Relaxed structures from a DFT study of Ti on Mo's site in free-standing monolayer 2H-MoTe2

They can include metastable forms and reference structures, such as a clean host or a free molecule. Learned potentials proposed many of the starting structures, and made any amorphous part.

A slab (Mo35Te72Ti, charge +2, net moment 2 μB), relaxed in r2SCAN+rVV10:
108
Lattice="21.2375 0 0 -10.6187 18.3922 0 0 0 20" pbc="T T F"
Te 3.539 2.047 8.215
Te 7.086 2.044 8.206
Te 10.619 2.047 8.193
Te 14.156 2.046 8.206
Te 17.704 2.044 8.212
Te 0 2.103 8.223
Te 5.311 5.115 8.199
Te 8.849 5.113 8.205
Te 12.391 5.111 8.205
Te 15.928 5.114 8.203
Te -1.776 5.154 8.171
Te 1.78 5.153 8.169
Te -3.542 8.182 8.203
Te 0 8.181 8.211
Te 3.545 8.183 8.204
Te 7.085 8.174 8.195
Te 10.619 8.176 8.204
Te 14.157 8.176 8.194
Te -5.307 11.233 8.202
Te -1.766 11.244 8.197
Te 1.77 11.243 8.196
Te 5.308 11.234 8.204
Te 8.846 11.24 8.201
Te 12.394 11.239 8.204
Te -7.047 14.282 8.168
Te -3.533 14.305 8.215
Te 0.001 14.303 8.196
Te 3.536 14.306 8.213
Te 7.049 14.28 8.168
Te 10.618 14.307 8.217
Te -8.798 17.345 8.221
Te 8.8 17.346 8.223
Te -5.271 17.357 8.169
Te -1.76 17.375 8.202
Te 1.764 17.374 8.202
Te 5.271 17.357 8.171
Ti 0.004 0 10
Mo 10.622 0.013 10
Mo 5.315 3.075 10
Mo 8.86 3.065 10
Mo 12.38 3.062 10
Mo 15.932 3.068 10
Mo -1.801 3.172 10
Mo 1.799 3.172 10
Mo -3.535 6.135 10
Mo 0.004 6.117 10
Mo 3.537 6.135 10
Mo 7.073 6.138 10
Mo 10.621 6.132 10
Mo 14.164 6.142 10
Mo -1.775 9.209 10
Mo 1.774 9.207 10
Mo 5.324 9.19 10
Mo 8.843 9.201 10
Mo 12.396 9.194 10
Mo 15.92 9.19 10
Mo -7.069 12.274 10
Mo -3.536 12.25 10
Mo 0.004 12.262 10
Mo 3.536 12.255 10
Mo 7.075 12.269 10
Mo 10.618 12.251 10
Mo -8.774 15.253 10
Mo -5.324 15.336 10
Mo -1.753 15.334 10
Mo 1.756 15.332 10
Mo 5.327 15.334 10
Mo 8.774 15.255 10
Mo -6.974 18.372 10
Mo -3.542 18.381 10
Mo 3.542 18.387 10
Mo 6.974 18.372 10
Te 3.538 2.047 11.785
Te 7.085 2.045 11.793
Te 10.619 2.047 11.807
Te 14.156 2.046 11.794
Te 17.704 2.044 11.789
Te 0 2.104 11.777
Te 5.311 5.115 11.801
Te 8.849 5.113 11.796
Te 12.391 5.111 11.796
Te 15.928 5.114 11.798
Te -1.775 5.154 11.83
Te 1.78 5.153 11.831
Te -3.542 8.182 11.798
Te 0 8.181 11.789
Te 3.545 8.183 11.796
Te 7.085 8.174 11.806
Te 10.619 8.176 11.796
Te 14.157 8.176 11.807
Te -5.307 11.233 11.798
Te -1.766 11.244 11.804
Te 1.77 11.243 11.804
Te 5.308 11.234 11.797
Te 8.846 11.24 11.8
Te 12.394 11.239 11.796
Te -7.047 14.282 11.832
Te -3.533 14.305 11.785
Te 0.001 14.303 11.804
Te 3.536 14.306 11.788
Te 7.05 14.28 11.832
Te 10.618 14.308 11.783
Te -8.798 17.345 11.779
Te 8.8 17.346 11.778
Te -5.271 17.357 11.831
Te -1.761 17.375 11.798
Te 1.764 17.374 11.799
Te 5.271 17.357 11.83

A slab (Mo35Te72Ti, charge +2), relaxed in r2SCAN+rVV10:
108
Lattice="21.2375 0 0 -10.6187 18.3922 0 0 0 20" pbc="T T F"
Te 7.091 2.049 8.207
Te 10.622 2.047 8.195
Te 14.163 2.041 8.202
Te 17.714 2.044 8.214
Te 0.003 2.08 8.192
Te 3.554 2.052 8.182
Te -1.772 5.14 8.17
Te 1.781 5.117 8.211
Te 5.32 5.118 8.207
Te 8.855 5.113 8.192
Te 12.393 5.112 8.209
Te 15.931 5.111 8.203
Te -3.54 8.18 8.211
Te 0.006 8.179 8.209
Te 3.542 8.183 8.189
Te 7.083 8.177 8.196
Te 10.623 8.178 8.208
Te 14.158 8.175 8.184
Te -5.306 11.238 8.21
Te -1.766 11.243 8.188
Te 1.767 11.243 8.197
Te 5.311 11.236 8.206
Te 8.848 11.246 8.202
Te 12.39 11.242 8.204
Te -7.056 14.29 8.172
Te -3.534 14.31 8.209
Te 0 14.303 8.197
Te 3.538 14.305 8.213
Te 7.051 14.287 8.162
Te 10.627 14.319 8.212
Te -8.817 17.356 8.189
Te -5.299 17.378 8.211
Te -1.762 17.37 8.189
Te 1.766 17.375 8.207
Te 5.278 17.356 8.161
Te 8.817 17.352 8.247
Ti 0.077 0.042 10.002
Mo 3.558 0.042 10.001
Mo 7.107 -0.001 9.999
Mo 10.609 0.008 9.999
Mo -1.771 3.148 10.001
Mo 1.817 3.063 10.001
Mo 5.307 3.065 9.999
Mo 8.865 3.078 9.999
Mo 12.393 3.056 9.999
Mo 15.932 3.064 10
Mo -3.527 6.121 10
Mo -0.019 6.122 10
Mo 7.098 6.139 9.999
Mo 10.613 6.129 9.999
Mo 14.17 6.149 9.999
Mo 3.552 6.158 9.999
Mo -1.765 9.215 9.999
Mo 1.785 9.205 9.999
Mo 5.31 9.186 9.999
Mo 8.843 9.205 9.999
Mo 12.409 9.197 9.999
Mo 15.907 9.185 10
Mo -7.081 12.277 10
Mo -3.522 12.257 9.999
Mo -0.007 12.259 9.999
Mo 3.536 12.253 9.999
Mo 7.081 12.285 9.999
Mo 10.619 12.268 10
Mo 8.779 15.232 10.001
Mo -8.784 15.286 10.001
Mo -5.328 15.318 10
Mo -1.756 15.337 9.999
Mo 1.76 15.329 9.999
Mo 5.331 15.341 10
Mo 3.561 18.383 9.999
Mo 6.961 18.376 10.001
Te 7.092 2.05 11.791
Te 10.622 2.047 11.802
Te 14.162 2.04 11.797
Te 17.713 2.045 11.788
Te 0.004 2.081 11.811
Te 3.555 2.053 11.819
Te -1.772 5.141 11.831
Te 1.782 5.118 11.789
Te 5.32 5.119 11.791
Te 8.855 5.113 11.805
Te 12.392 5.112 11.789
Te 15.93 5.111 11.796
Te -3.54 8.18 11.789
Te 0.007 8.18 11.79
Te 3.543 8.184 11.809
Te 7.083 8.177 11.802
Te 10.622 8.177 11.79
Te 14.158 8.175 11.815
Te -5.305 11.238 11.789
Te -1.766 11.243 11.81
Te 1.767 11.243 11.801
Te 5.31 11.235 11.792
Te 8.847 11.245 11.797
Te 12.39 11.241 11.796
Te -7.055 14.289 11.829
Te -3.533 14.31 11.79
Te 0 14.303 11.801
Te 3.537 14.304 11.785
Te 7.05 14.286 11.838
Te 10.626 14.318 11.79
Te -8.817 17.356 11.814
Te -5.298 17.378 11.79
Te -1.761 17.37 11.809
Te 1.766 17.375 11.791
Te 5.277 17.355 11.839
Te 8.816 17.352 11.756

A slab (Mo35Te72Ti, net moment 2 μB), relaxed in r2SCAN+rVV10:
108
Lattice="21.2375 0 0 -10.6187 18.3922 0 0 0 20" pbc="T T F"
Te 3.55 2.05 8.188
Te 7.085 2.044 8.21
Te 10.619 2.045 8.204
Te 14.16 2.04 8.205
Te 17.712 2.043 8.229
Te 0.005 2.086 8.203
Te -1.771 5.148 8.172
Te 1.78 5.123 8.209
Te 5.313 5.114 8.21
Te 8.852 5.111 8.201
Te 12.391 5.108 8.209
Te 15.931 5.112 8.205
Te -3.539 8.18 8.209
Te 0.006 8.182 8.209
Te 3.543 8.183 8.196
Te 7.081 8.174 8.204
Te 10.62 8.177 8.21
Te 14.159 8.174 8.197
Te -5.304 11.238 8.209
Te -1.765 11.243 8.198
Te 1.769 11.241 8.204
Te 5.306 11.233 8.207
Te 8.847 11.242 8.205
Te 12.393 11.24 8.205
Te -7.047 14.285 8.171
Te -3.531 14.307 8.21
Te 0.001 14.303 8.203
Te 3.534 14.302 8.213
Te 7.044 14.28 8.171
Te 10.625 14.317 8.229
Te 8.811 17.348 8.235
Te -8.81 17.353 8.203
Te -5.294 17.372 8.209
Te -1.761 17.369 8.195
Te 1.763 17.371 8.207
Te 5.271 17.353 8.172
Ti 0.044 0.025 10
Mo 3.578 0.033 9.999
Mo 10.614 0.001 10
Mo 1.818 3.082 9.999
Mo 5.306 3.064 9.999
Mo 8.856 3.072 9.999
Mo 12.391 3.058 9.999
Mo 15.922 3.071 10
Mo -1.768 3.164 9.999
Mo -3.529 6.13 9.999
Mo -0.014 6.132 9.999
Mo 7.089 6.133 10
Mo 10.618 6.13 9.999
Mo 14.164 6.139 9.999
Mo 3.546 6.158 9.999
Mo -1.766 9.209 9.999
Mo 1.781 9.201 10
Mo 5.309 9.192 10
Mo 8.844 9.202 10
Mo 12.399 9.197 9.999
Mo 15.921 9.192 9.999
Mo -7.075 12.272 9.999
Mo -3.527 12.258 9.999
Mo -0.001 12.261 10
Mo 3.537 12.255 10.001
Mo 7.072 12.268 10.001
Mo 10.621 12.253 10
Mo -8.762 15.278 9.999
Mo -5.317 15.314 9.999
Mo -1.76 15.334 10
Mo 1.763 15.327 10.001
Mo 5.316 15.33 10.001
Mo 8.763 15.255 10
Mo -3.515 18.383 9.999
Mo 3.541 18.382 10
Mo 6.975 18.355 10
Te 3.55 2.05 11.81
Te 7.085 2.044 11.788
Te 10.619 2.045 11.795
Te 14.16 2.04 11.795
Te 17.712 2.043 11.771
Te 0.005 2.087 11.795
Te -1.771 5.148 11.827
Te 1.78 5.122 11.789
Te 5.313 5.114 11.789
Te 8.852 5.11 11.798
Te 12.391 5.108 11.789
Te 15.931 5.113 11.794
Te -3.539 8.18 11.789
Te 0.005 8.181 11.79
Te 3.543 8.183 11.804
Te 7.081 8.173 11.796
Te 10.62 8.176 11.789
Te 14.159 8.174 11.801
Te -5.304 11.237 11.789
Te -1.766 11.242 11.801
Te 1.768 11.241 11.797
Te 5.307 11.233 11.794
Te 8.847 11.242 11.795
Te 12.393 11.24 11.794
Te -7.046 14.285 11.828
Te -3.532 14.306 11.789
Te 0 14.303 11.797
Te 3.534 14.302 11.789
Te 7.045 14.28 11.829
Te 10.625 14.318 11.77
Te 8.811 17.348 11.765
Te -8.81 17.353 11.796
Te -5.294 17.372 11.789
Te -1.761 17.369 11.803
Te 1.762 17.371 11.794
Te 5.271 17.353 11.829

A slab (Mo35Te72Ti), relaxed in r2SCAN+rVV10:
108
Lattice="21.2375 0 0 -10.6187 18.3922 0 0 0 20" pbc="T T F"
Te 3.559 2.045 8.185
Te 7.094 2.043 8.204
Te 10.626 2.04 8.202
Te 14.171 2.035 8.202
Te 17.733 2.023 8.245
Te 0.016 2.075 8.219
Te -1.763 5.146 8.161
Te 1.781 5.121 8.211
Te 5.315 5.108 8.214
Te 8.858 5.108 8.202
Te 12.4 5.102 8.214
Te 15.942 5.102 8.203
Te -3.535 8.175 8.214
Te 0.006 8.179 8.21
Te 3.545 8.182 8.195
Te 7.083 8.172 8.21
Te 10.624 8.167 8.201
Te 14.164 8.17 8.202
Te -5.304 11.239 8.202
Te -1.769 11.244 8.201
Te 1.77 11.239 8.209
Te 5.306 11.231 8.195
Te 8.852 11.234 8.213
Te 12.396 11.227 8.205
Te -7.091 14.304 8.218
Te -3.541 14.306 8.205
Te -0.003 14.302 8.201
Te 3.538 14.297 8.209
Te 7.075 14.29 8.213
Te 10.627 14.287 8.184
Te 5.28 17.346 8.163
Te 8.83 17.342 8.218
Te -8.845 17.368 8.158
Te -5.314 17.381 8.217
Te -1.766 17.366 8.202
Te 1.772 17.366 8.215
Mo 3.522 0.028 10
Mo 7.096 0.003 10
Mo 10.616 0.001 10
Mo 5.318 3.05 10
Mo 12.399 3.047 10
Mo 1.845 3.079 10
Mo 8.862 3.069 10
Mo 15.929 3.064 10
Mo -1.741 3.178 10
Mo -3.518 6.114 10
Mo -0.02 6.128 10
Mo 7.092 6.126 10
Mo 10.624 6.128 10
Mo 14.179 6.131 10
Mo 3.546 6.158 10
Mo -5.312 9.197 10
Mo -1.763 9.208 10
Mo 1.782 9.194 10
Mo 5.305 9.198 10
Mo 8.86 9.187 10
Mo 12.392 9.183 10
Mo 7.06 12.241 10.001
Mo 14.165 12.245 10
Mo -3.537 12.26 10
Mo -0.004 12.263 10
Mo 3.547 12.253 10.001
Mo 10.635 12.262 10.001
Mo -5.308 15.327 10
Mo -1.767 15.325 10
Mo 1.763 15.314 10
Mo 5.299 15.344 10.001
Mo 8.879 15.258 10.001
Mo 12.351 15.327 10
Mo 6.998 18.31 10
Ti -10.555 18.353 10
Mo 3.565 18.383 10
Te 3.559 2.045 11.815
Te 7.094 2.043 11.796
Te 10.626 2.04 11.798
Te 14.171 2.035 11.798
Te 17.733 2.023 11.755
Te 0.016 2.074 11.781
Te -1.764 5.146 11.839
Te 1.781 5.121 11.79
Te 5.315 5.108 11.787
Te 8.858 5.107 11.799
Te 12.4 5.102 11.786
Te 15.942 5.102 11.797
Te -3.536 8.175 11.786
Te 0.006 8.179 11.791
Te 3.545 8.182 11.806
Te 7.083 8.172 11.791
Te 10.625 8.167 11.799
Te 14.164 8.17 11.798
Te -5.304 11.239 11.799
Te -1.769 11.244 11.8
Te 1.77 11.239 11.792
Te 5.305 11.231 11.806
Te 8.852 11.234 11.788
Te 12.396 11.227 11.795
Te -7.091 14.304 11.783
Te -3.541 14.306 11.795
Te -0.003 14.302 11.8
Te 3.538 14.297 11.792
Te 7.075 14.29 11.788
Te 10.627 14.287 11.817
Te 5.28 17.347 11.838
Te 8.83 17.342 11.783
Te -8.845 17.368 11.842
Te -5.314 17.381 11.784
Te -1.766 17.366 11.798
Te 1.772 17.366 11.785

A slab (Mo35Te72Ti, charge +1, net moment 3 μB), relaxed in r2SCAN+rVV10:
108
Lattice="21.2375 0 0 -10.6187 18.3922 0 0 0 20" pbc="T T F"
Te 3.54 2.044 8.217
Te 7.086 2.043 8.205
Te 10.62 2.048 8.197
Te 14.155 2.043 8.206
Te 17.7 2.044 8.218
Te 0.001 2.101 8.222
Te 5.312 5.115 8.205
Te 8.851 5.11 8.207
Te 12.39 5.11 8.207
Te 15.928 5.115 8.206
Te -1.775 5.151 8.172
Te 1.778 5.151 8.172
Te -3.543 8.181 8.205
Te 0.002 8.181 8.215
Te 3.547 8.182 8.206
Te 7.084 8.173 8.197
Te 10.62 8.175 8.207
Te 14.157 8.173 8.197
Te -5.305 11.232 8.205
Te -1.765 11.242 8.2
Te 1.769 11.242 8.2
Te 5.308 11.233 8.206
Te 8.847 11.237 8.206
Te 12.394 11.237 8.205
Te -7.046 14.279 8.172
Te -3.533 14.303 8.215
Te 0.002 14.303 8.2
Te 3.537 14.303 8.216
Te 7.049 14.279 8.172
Te 10.62 14.307 8.218
Te -8.799 17.343 8.222
Te 8.802 17.343 8.222
Te -5.269 17.357 8.172
Te -1.76 17.372 8.205
Te 1.763 17.373 8.206
Te 5.272 17.357 8.173
Ti 0.002 0.001 9.999
Mo 10.62 0.014 10.001
Mo 5.318 3.071 10
Mo 8.856 3.061 10.001
Mo 12.384 3.061 10.001
Mo 15.922 3.071 10
Mo -1.797 3.167 9.999
Mo 1.8 3.167 9.999
Mo -3.53 6.134 10.001
Mo 0.001 6.116 10
Mo 3.533 6.134 10
Mo 7.078 6.139 10.001
Mo 10.62 6.132 10.001
Mo 14.161 6.139 10.001
Mo -1.775 9.206 10.001
Mo 1.778 9.206 10.001
Mo 5.322 9.191 10.001
Mo 8.843 9.194 10.001
Mo 12.397 9.195 10.001
Mo 15.919 9.191 10.001
Mo -7.071 12.268 10
Mo -3.534 12.251 10.001
Mo 0.002 12.263 10.001
Mo 3.538 12.251 10.001
Mo 7.074 12.268 10.001
Mo 10.621 12.254 10
Mo -8.773 15.253 9.999
Mo -5.321 15.335 10
Mo -1.756 15.329 10.001
Mo 1.76 15.329 10.001
Mo 5.325 15.336 10.001
Mo 8.777 15.253 10
Mo -6.976 18.367 9.999
Mo -3.54 18.384 10
Mo 3.542 18.384 10.001
Mo 6.979 18.367 10
Te 3.54 2.044 11.781
Te 7.085 2.043 11.795
Te 10.62 2.048 11.805
Te 14.155 2.044 11.795
Te 17.7 2.044 11.782
Te 0.002 2.101 11.776
Te -1.775 5.15 11.828
Te 1.778 5.15 11.828
Te 5.312 5.114 11.795
Te 8.851 5.11 11.794
Te 12.39 5.11 11.795
Te 15.928 5.115 11.796
Te -3.543 8.181 11.796
Te 0.002 8.18 11.787
Te 3.547 8.181 11.796
Te 7.084 8.173 11.805
Te 10.62 8.175 11.795
Te 14.157 8.173 11.805
Te -5.305 11.233 11.796
Te -1.765 11.242 11.802
Te 1.769 11.242 11.803
Te 5.309 11.233 11.797
Te 8.847 11.237 11.795
Te 12.394 11.237 11.796
Te -7.046 14.28 11.828
Te -3.534 14.303 11.786
Te 0.002 14.303 11.803
Te 3.537 14.303 11.787
Te 7.05 14.28 11.828
Te 10.621 14.308 11.782
Te -8.798 17.343 11.776
Te 8.802 17.343 11.777
Te -5.269 17.357 11.828
Te -1.76 17.373 11.796
Te 1.763 17.373 11.796
Te 5.273 17.358 11.828

A slab (Mo35Te72Ti, charge +1, net moment 1 μB), relaxed in r2SCAN+rVV10:
108
Lattice="21.2375 0 0 -10.6187 18.3922 0 0 0 20" pbc="T T F"
Te 3.539 2.044 8.218
Te 7.085 2.043 8.205
Te 10.62 2.048 8.196
Te 14.155 2.043 8.206
Te 17.7 2.044 8.218
Te 0 2.098 8.221
Te -1.775 5.149 8.169
Te 1.777 5.149 8.17
Te 5.311 5.114 8.206
Te 8.85 5.11 8.207
Te 12.39 5.11 8.207
Te 15.929 5.115 8.205
Te -3.543 8.181 8.205
Te 0.002 8.179 8.216
Te 3.547 8.181 8.205
Te 7.084 8.173 8.196
Te 10.62 8.175 8.207
Te 14.157 8.174 8.196
Te -5.305 11.233 8.205
Te -1.765 11.242 8.199
Te 1.769 11.242 8.198
Te 5.309 11.233 8.205
Te 8.847 11.238 8.206
Te 12.394 11.237 8.204
Te -7.047 14.281 8.173
Te -3.533 14.303 8.214
Te 0.002 14.302 8.199
Te 3.538 14.304 8.216
Te 7.05 14.282 8.17
Te 10.62 14.308 8.219
Te -8.802 17.345 8.221
Te 8.804 17.346 8.221
Te -5.271 17.357 8.173
Te -1.76 17.372 8.205
Te 1.764 17.373 8.205
Te 5.274 17.357 8.17
Ti -0.003 0.004 10
Mo 10.621 0.014 10
Mo 5.319 3.07 10
Mo 8.856 3.06 10
Mo 12.383 3.061 10
Mo 15.923 3.07 10
Mo -1.799 3.171 10
Mo 1.801 3.17 10
Mo -3.528 6.133 10
Mo 0 6.111 10
Mo 3.53 6.133 10
Mo 7.078 6.14 10
Mo 10.62 6.132 10
Mo 14.161 6.14 10
Mo -1.776 9.206 10
Mo 1.779 9.207 10
Mo 5.323 9.19 10
Mo 8.842 9.194 10
Mo 12.398 9.195 10
Mo 15.919 9.19 10
Mo -7.072 12.268 10
Mo -3.533 12.252 10
Mo 0.003 12.262 10
Mo 3.537 12.251 10
Mo 7.074 12.271 10
Mo 10.622 12.254 10
Mo -8.775 15.257 10
Mo -5.32 15.335 10
Mo -1.757 15.328 10
Mo 1.759 15.33 10
Mo 5.328 15.339 10
Mo 8.776 15.251 10
Mo -6.98 18.367 10
Mo -3.54 18.385 10
Mo 3.545 18.383 10
Mo 6.975 18.368 10
Te 3.539 2.044 11.781
Te 7.086 2.043 11.795
Te 10.62 2.048 11.804
Te 14.155 2.043 11.794
Te 17.7 2.044 11.782
Te 0 2.098 11.779
Te -1.775 5.149 11.831
Te 1.777 5.149 11.83
Te 5.311 5.114 11.794
Te 8.85 5.11 11.793
Te 12.39 5.11 11.793
Te 15.929 5.115 11.795
Te -3.543 8.181 11.796
Te 0.002 8.179 11.784
Te 3.547 8.181 11.795
Te 7.084 8.173 11.805
Te 10.62 8.175 11.793
Te 14.157 8.174 11.804
Te -5.305 11.233 11.795
Te -1.765 11.242 11.801
Te 1.769 11.242 11.802
Te 5.309 11.233 11.795
Te 8.847 11.238 11.794
Te 12.394 11.237 11.796
Te -7.047 14.281 11.827
Te -3.533 14.303 11.787
Te 0.002 14.302 11.802
Te 3.538 14.304 11.784
Te 7.05 14.282 11.83
Te 10.62 14.308 11.781
Te -8.802 17.345 11.778
Te 8.804 17.346 11.779
Te -5.271 17.357 11.827
Te -1.76 17.372 11.795
Te 1.764 17.373 11.795
Te 5.273 17.357 11.83

A slab (Mo35Te72Ti, charge +1, net moment 3 μB), relaxed in HSE06:
108
Lattice="21.0747 0 0 -10.5374 18.2512 0 0 0 20" pbc="T T F"
Te 3.516 2.029 8.233
Te 7.032 2.025 8.213
Te 10.538 2.032 8.204
Te 14.043 2.026 8.212
Te 17.56 2.03 8.233
Te 0 2.09 8.235
Te -1.763 5.114 8.175
Te 1.763 5.115 8.174
Te 5.27 5.077 8.212
Te 8.781 5.07 8.215
Te 12.294 5.07 8.215
Te 15.805 5.077 8.213
Te -3.518 8.119 8.212
Te 0 8.118 8.222
Te 3.518 8.119 8.212
Te 7.029 8.11 8.203
Te 10.538 8.111 8.215
Te 14.047 8.11 8.204
Te -5.265 11.145 8.212
Te 5.265 11.145 8.211
Te 8.776 11.149 8.212
Te 12.3 11.149 8.212
Te -1.753 11.155 8.206
Te 1.754 11.155 8.206
Te -6.989 14.168 8.174
Te -3.507 14.193 8.223
Te 0 14.192 8.206
Te 3.508 14.193 8.222
Te 6.99 14.167 8.172
Te 10.538 14.191 8.232
Te -8.728 17.207 8.234
Te -5.227 17.221 8.175
Te -1.747 17.239 8.212
Te 1.748 17.239 8.212
Te 5.228 17.221 8.174
Te 8.729 17.207 8.234
Ti 0 0 10.003
Mo 10.538 0.013 10
Mo 8.788 3.036 10
Mo 12.288 3.035 10
Mo 5.284 3.051 10.001
Mo 15.791 3.05 10.001
Mo -1.786 3.158 10.002
Mo 1.786 3.158 10.002
Mo -3.501 6.089 10.001
Mo 0 6.068 10.001
Mo 3.502 6.089 10
Mo 7.023 6.092 10
Mo 10.537 6.084 10
Mo 14.053 6.092 10.001
Mo -1.764 9.135 10
Mo 1.764 9.135 10
Mo 5.28 9.119 9.999
Mo 8.773 9.123 10
Mo 12.303 9.123 10
Mo 15.795 9.119 10
Mo 10.538 12.15 10
Mo -7.015 12.175 10.001
Mo -3.508 12.157 10
Mo 0 12.168 10
Mo 3.509 12.156 9.999
Mo 7.016 12.175 9.999
Mo -8.696 15.127 10.001
Mo 8.696 15.126 10
Mo -5.283 15.217 10.001
Mo -1.744 15.211 10
Mo 1.745 15.211 9.999
Mo 5.284 15.218 9.999
Mo -6.911 18.219 10.002
Mo -3.513 18.239 10.001
Mo 3.515 18.24 10
Mo 6.911 18.219 10.001
Te 3.516 2.03 11.77
Te 7.032 2.025 11.788
Te 10.538 2.031 11.797
Te 14.043 2.025 11.789
Te 17.559 2.03 11.771
Te 0.001 2.092 11.77
Te -1.763 5.116 11.828
Te 1.763 5.116 11.827
Te 5.27 5.078 11.789
Te 8.781 5.07 11.786
Te 12.294 5.07 11.786
Te 15.805 5.077 11.789
Te -3.518 8.12 11.789
Te 0 8.118 11.778
Te 3.518 8.12 11.788
Te 7.028 8.11 11.797
Te 10.538 8.112 11.786
Te 14.047 8.11 11.797
Te -5.265 11.145 11.789
Te 5.266 11.145 11.788
Te 8.775 11.149 11.788
Te 12.3 11.149 11.789
Te -1.753 11.155 11.794
Te 1.754 11.155 11.793
Te -6.989 14.167 11.827
Te -3.507 14.193 11.778
Te 0.001 14.192 11.793
Te 3.508 14.192 11.777
Te 6.99 14.167 11.826
Te 10.537 14.192 11.769
Te -8.727 17.206 11.77
Te -5.226 17.22 11.827
Te -1.746 17.238 11.789
Te 1.748 17.238 11.788
Te 5.227 17.22 11.827
Te 8.727 17.204 11.769

A slab (Mo35Te72Ti, charge +1, net moment 1 μB), relaxed in HSE06:
108
Lattice="21.0747 0 0 -10.5374 18.2512 0 0 0 20" pbc="T T F"
Te 3.516 2.029 8.232
Te 7.032 2.025 8.213
Te 10.537 2.032 8.202
Te 14.043 2.025 8.211
Te 17.56 2.03 8.233
Te 0.001 2.087 8.233
Te -1.761 5.114 8.171
Te 1.762 5.114 8.172
Te 5.27 5.078 8.212
Te 8.781 5.07 8.214
Te 12.294 5.07 8.214
Te 15.806 5.077 8.213
Te -3.518 8.119 8.211
Te 0 8.116 8.223
Te 3.518 8.119 8.211
Te 7.028 8.11 8.202
Te 10.538 8.112 8.214
Te 14.047 8.11 8.202
Te -5.266 11.145 8.212
Te 5.265 11.145 8.211
Te 8.775 11.149 8.211
Te 12.3 11.15 8.212
Te -1.754 11.155 8.205
Te 1.753 11.155 8.205
Te -6.989 14.169 8.171
Te -3.509 14.193 8.224
Te 0 14.192 8.205
Te 3.507 14.192 8.221
Te 6.989 14.168 8.171
Te 10.538 14.192 8.233
Te -8.729 17.208 8.232
Te -5.227 17.22 8.172
Te -1.747 17.238 8.211
Te 1.747 17.238 8.212
Te 5.227 17.22 8.172
Te 8.728 17.206 8.233
Ti 0.002 0 10.001
Mo 10.536 0.014 9.999
Mo 8.788 3.035 10
Mo 12.288 3.035 10
Mo 15.79 3.049 10
Mo 5.283 3.051 10
Mo -1.788 3.161 10.001
Mo 1.79 3.161 10.001
Mo -3.498 6.088 10
Mo 0 6.063 10
Mo 3.5 6.089 10
Mo 7.023 6.093 10
Mo 10.537 6.084 10
Mo 14.053 6.093 10
Mo -1.765 9.135 9.999
Mo 1.764 9.135 9.999
Mo 5.28 9.118 9.999
Mo 8.772 9.124 10
Mo 12.303 9.123 10
Mo 15.793 9.119 10
Mo 10.536 12.15 10
Mo -7.015 12.178 10
Mo -3.509 12.156 10
Mo -0.001 12.167 9.999
Mo 3.508 12.157 9.999
Mo 7.016 12.175 9.999
Mo -8.692 15.122 10
Mo 8.693 15.126 9.999
Mo -5.287 15.22 10
Mo -1.744 15.212 10
Mo 1.745 15.211 9.999
Mo 5.283 15.218 9.999
Mo -6.905 18.221 10.001
Mo -3.514 18.238 10
Mo 3.515 18.24 9.999
Mo 6.909 18.217 10
Te 3.516 2.03 11.77
Te 7.032 2.025 11.787
Te 10.538 2.031 11.797
Te 14.042 2.024 11.788
Te 17.559 2.029 11.768
Te 0.001 2.087 11.769
Te -1.762 5.115 11.829
Te 1.763 5.115 11.828
Te 5.269 5.078 11.788
Te 8.781 5.07 11.785
Te 12.294 5.07 11.785
Te 15.806 5.077 11.787
Te -3.518 8.119 11.788
Te 0 8.116 11.775
Te 3.518 8.119 11.788
Te 7.028 8.11 11.797
Te 10.537 8.112 11.785
Te 14.047 8.11 11.797
Te -5.265 11.145 11.788
Te 5.265 11.145 11.787
Te 8.774 11.149 11.788
Te 12.3 11.15 11.787
Te -1.754 11.155 11.794
Te 1.753 11.155 11.793
Te -6.989 14.168 11.829
Te -3.508 14.193 11.775
Te 0 14.192 11.793
Te 3.508 14.192 11.777
Te 6.989 14.167 11.826
Te 10.537 14.193 11.767
Te -8.729 17.208 11.77
Te -5.226 17.22 11.829
Te -1.747 17.238 11.789
Te 1.747 17.238 11.787
Te 5.227 17.22 11.826
Te 8.727 17.205 11.767
